Relaxed structures: Ti5GeSb2

Films of Ti5GeSb2 with (101) faces were cut to different thicknesses. Each has the bulk's composition, and bare surfaces. The in-plane lattice was held at the bulk's, and all atoms relaxed.

Ti5GeSb2 (I4/mcm), relaxed in PBEsol:
{"group": "I4/mcm", "cell": {"a": 10.339, "c": 5.115}, "sites": [["Ge", "4a", 0, 0, 0.25], ["Sb", "8h", 0.1644, 0.3356, 0.5], ["Ti", "4b", 0, 0.5, 0.25], ["Ti", "16k", 0.0735, 0.214, 0]]}

The (101) surface of Ti5GeSb2 (I4/mcm), 4.6 Å film, relaxed in r2SCAN:
16
Lattice="7.8057 -0.0032 0 -0.8545 7.7588 0 0 0 16.9106" pbc="T T F"
Sb 4.933 0.302 6.801
Sb 1.894 2.899 6.779
Ti 2.704 5.509 7.259
Ge 0.236 6.533 7.286
Ti 7.622 1.037 7.453
Ti 5.576 5.83 7.505
Ti 4.71 3.159 7.574
Ti 2.673 0.649 8.446
Ti -0.121 4.056 8.465
Ti 5.649 1.543 9.337
Ti 3.928 6.631 9.405
Ti 2.736 3.665 9.458
Ge 1.462 5.931 9.625
Ti 6.799 6.952 9.652
Sb 0.659 1.806 10.132
Sb 5.425 4.4 10.109

The (101) surface of Ti5GeSb2 (I4/mcm), 4.6 Å film, relaxed in PBEsol:
16
Lattice="7.7454 0.0002 0 -0.8445 7.6992 0 0 0 16.9106" pbc="T T F"
Sb 4.871 0.292 6.821
Sb 1.889 2.861 6.809
Ti 2.689 5.457 7.295
Ge 0.247 6.481 7.279
Ti 7.535 1.02 7.465
Ti 5.538 5.775 7.519
Ti 4.679 3.12 7.585
Ti 2.641 0.641 8.448
Ti -0.107 4.03 8.462
Ti 5.601 1.55 9.325
Ti 2.746 3.65 9.445
Ti 3.898 6.595 9.392
Ge 1.443 5.888 9.631
Ti 6.747 6.912 9.615
Sb 0.646 1.809 10.102
Sb 5.409 4.378 10.089

The (101) surface of Ti5GeSb2 (I4/mcm), 6.9 Å film, relaxed in r2SCAN:
24
Lattice="7.8057 -0.0032 0 -0.8545 7.7588 0 0 0 19.203" pbc="T T F"
Ti 5.836 5.669 6.778
Sb 2.139 2.841 6.875
Ti 4.883 2.914 7.215
Ge 0.419 6.582 7.15
Ti -0.024 1.082 7.294
Sb 5.19 0.079 7.551
Ti 2.863 5.415 7.609
Ti -0.172 4.04 8.091
Ti 2.696 0.534 8.725
Sb 5.16 4.64 9.264
Ti 6.632 6.979 9.425
Ti 5.613 1.978 9.602
Ge 1.225 5.794 9.602
Ti 2.667 3.54 9.778
Sb 0.503 1.821 9.939
Ti 3.641 6.68 10.479
Ti -0.366 4.214 11.112
Ti 0.669 7.382 11.594
Sb 3.771 1.35 11.652
Ti 4.483 4.036 11.909
Ti 6.622 1.354 11.988
Ge 2.096 5.079 12.053
Sb 5.995 6.378 12.328
Ti 1.452 2.605 12.425

The (101) surface of Ti5GeSb2 (I4/mcm), 6.9 Å film, relaxed in PBEsol:
24
Lattice="7.7454 0.0002 0 -0.8445 7.6992 0 0 0 19.203" pbc="T T F"
Ti 5.799 5.609 6.792
Sb 2.137 2.792 6.941
Ge 0.435 6.534 7.156
Ti -0.055 1.074 7.313
Ti 4.864 2.88 7.279
Sb 5.14 0.05 7.6
Ti 2.852 5.361 7.628
Ti -0.153 4.025 8.108
Ti 2.666 0.521 8.741
Sb 5.14 4.627 9.28
Ti 6.606 6.945 9.407
Ti 5.567 1.961 9.602
Ge 1.221 5.754 9.602
Ti 2.662 3.538 9.797
Sb 0.518 1.828 9.923
Ti 3.607 6.62 10.462
Ti -0.348 4.2 11.095
Sb 3.713 1.329 11.603
Ti 0.652 7.333 11.575
Ti 6.556 1.363 11.924
Ti 4.453 3.976 11.89
Ge 2.082 5.058 12.047
Sb 5.922 6.342 12.262
Ti 1.422 2.59 12.411

The (101) surface of Ti5GeSb2 (I4/mcm), 9.2 Å film, relaxed in r2SCAN:
32
Lattice="7.8057 -0.0032 0 -0.8545 7.7588 0 0 0 21.4955" pbc="T T F"
Ti 5.805 5.7 6.823
Sb 2.123 2.87 6.874
Ge 0.389 6.583 7.126
Ti 4.881 3.015 7.188
Sb 5.146 0.143 7.42
Ti -0.037 1.145 7.39
Ti 2.892 5.449 7.62
Ti -0.162 4.049 8.141
Ti 2.624 0.552 8.65
Sb 5.21 4.622 9.337
Ti 6.638 7.026 9.405
Ti 5.658 1.966 9.497
Ge 1.208 5.844 9.591
Ti 2.678 3.572 9.71
Sb 0.536 1.82 10.135
Ti 3.662 6.697 10.266
Ti -0.26 4.24 11.229
Sb 3.72 1.358 11.36
Ti 0.723 7.365 11.785
Ge 2.193 5.094 11.904
Ti 6.403 1.21 11.998
Ti 4.569 3.908 12.09
Sb 5.997 6.312 12.158
Ti 1.632 2.626 12.845
Ti 3.563 6.888 13.355
Ti 0.51 5.489 13.875
Ti 4.293 2.033 14.105
Sb 6.915 3.032 14.075
Ti 7.181 0.161 14.308
Ge 3.013 4.354 14.37
Sb 2.133 0.309 14.621
Ti 5.402 5.234 14.672

The (101) surface of Ti5GeSb2 (I4/mcm), 9.2 Å film, relaxed in PBEsol:
32
Lattice="7.7454 0.0002 0 -0.8445 7.6992 0 0 0 21.4955" pbc="T T F"
Sb 2.101 2.815 6.933
Ti 5.749 5.626 6.862
Ge 0.394 6.519 7.156
Ti 4.835 2.969 7.255
Ti -0.076 1.124 7.421
Sb 5.082 0.11 7.48
Ti 2.871 5.377 7.643
Ti -0.15 4.013 8.172
Ti 2.593 0.54 8.685
Sb 5.183 4.582 9.372
Ti 6.591 6.977 9.403
Ti 5.614 1.931 9.511
Ge 1.198 5.794 9.597
Ti 2.665 3.548 9.736
Sb 0.54 1.812 10.132
Ti 3.628 6.642 10.266
Ti -0.248 4.213 11.229
Sb 3.684 1.344 11.363
Ti 0.715 7.307 11.76
Ge 2.182 5.061 11.899
Ti 6.356 1.225 11.985
Ti 4.535 3.878 12.092
Sb 5.942 6.274 12.123
Ti 1.632 2.616 12.811
Ti 3.53 6.842 13.323
Ti 0.509 5.478 13.853
Sb 6.888 3.046 14.016
Ti 4.301 2.032 14.075
Ti 7.135 0.187 14.24
Ge 2.986 4.336 14.34
Sb 2.124 0.341 14.562
Ti 5.376 5.229 14.634

The (101) surface of Ti5GeSb2 (I4/mcm), 11.5 Å film, relaxed in r2SCAN:
40
Lattice="7.8057 -0.0032 0 -0.8545 7.7588 0 0 0 23.7879" pbc="T T F"
Ti 5.801 5.682 6.794
Sb 2.118 2.885 6.873
Ge 0.374 6.593 7.108
Ti 4.878 2.997 7.172
Ti -0.046 1.138 7.348
Sb 5.149 0.134 7.377
Ti 2.884 5.462 7.612
Ti -0.178 4.054 8.12
Ti 2.639 0.556 8.632
Sb 5.183 4.62 9.323
Ti 6.615 6.998 9.418
Ti 5.603 1.946 9.473
Ge 1.211 5.863 9.558
Ti 2.65 3.559 9.746
Sb 0.499 1.821 10.056
Ti 3.666 6.702 10.3
Ti -0.286 4.289 11.12
Sb 3.725 1.33 11.413
Ti 0.684 7.349 11.731
Ti 6.405 1.149 11.894
Ge 2.155 5.118 11.894
Ti 4.532 3.899 12.057
Sb 6.023 6.263 12.374
Ti 1.597 2.601 12.668
Ti 3.565 6.793 13.488
Sb 6.864 3.11 13.732
Ti 0.551 5.44 14.042
Ge 2.998 4.261 14.23
Ti 7.286 0.438 14.315
Ti 4.391 1.998 14.37
Sb 2.184 0.316 14.465
Ti 5.373 5.099 15.155
Ti 1.351 2.684 15.668
Ti 2.417 5.881 16.176
Ti 6.244 2.494 16.44
Sb 4.68 7.548 16.411
Ti -0.251 7.594 16.615
Ge 3.815 3.509 16.68
Sb -0.061 4.838 16.915
Ti 3.172 1.045 16.994

The (101) surface of Ti5GeSb2 (I4/mcm), 11.5 Å film, relaxed in PBEsol:
40
Lattice="7.7454 0.0002 0 -0.8445 7.6992 0 0 0 23.7879" pbc="T T F"
Ti 5.754 5.61 6.845
Sb 2.101 2.83 6.938
Ge 0.386 6.534 7.147
Ti 4.834 2.955 7.258
Ti -0.076 1.118 7.392
Sb 5.097 0.102 7.457
Ti 2.878 5.387 7.641
Ti -0.155 4.026 8.16
Ti 2.619 0.549 8.673
Sb 5.168 4.586 9.369
Ti 6.587 6.953 9.436
Ti 5.574 1.916 9.505
Ge 1.219 5.819 9.573
Ti 2.648 3.541 9.774
Sb 0.519 1.817 10.066
Ti 3.654 6.655 10.315
Ti -0.262 4.261 11.132
Sb 3.702 1.321 11.436
Ti 0.686 7.299 11.718
Ti 6.373 1.161 11.894
Ge 2.152 5.093 11.894
Ti 4.505 3.877 12.07
Sb 5.979 6.223 12.352
Ti 1.588 2.603 12.656
Ti 3.541 6.757 13.473
Sb 6.818 3.113 13.722
Ti 0.555 5.417 14.014
Ge 2.975 4.245 14.215
Ti 7.21 0.449 14.283
Sb 2.164 0.336 14.419
Ti 4.361 2.005 14.352
Ti 5.329 5.062 15.115
Ti 1.342 2.684 15.628
Ti 2.365 5.847 16.147
Sb 4.614 7.477 16.331
Ti 6.189 2.445 16.396
Ti -0.266 7.526 16.53
Ge 3.777 3.495 16.641
Sb -0.092 4.796 16.85
Ti 3.117 1.031 16.943
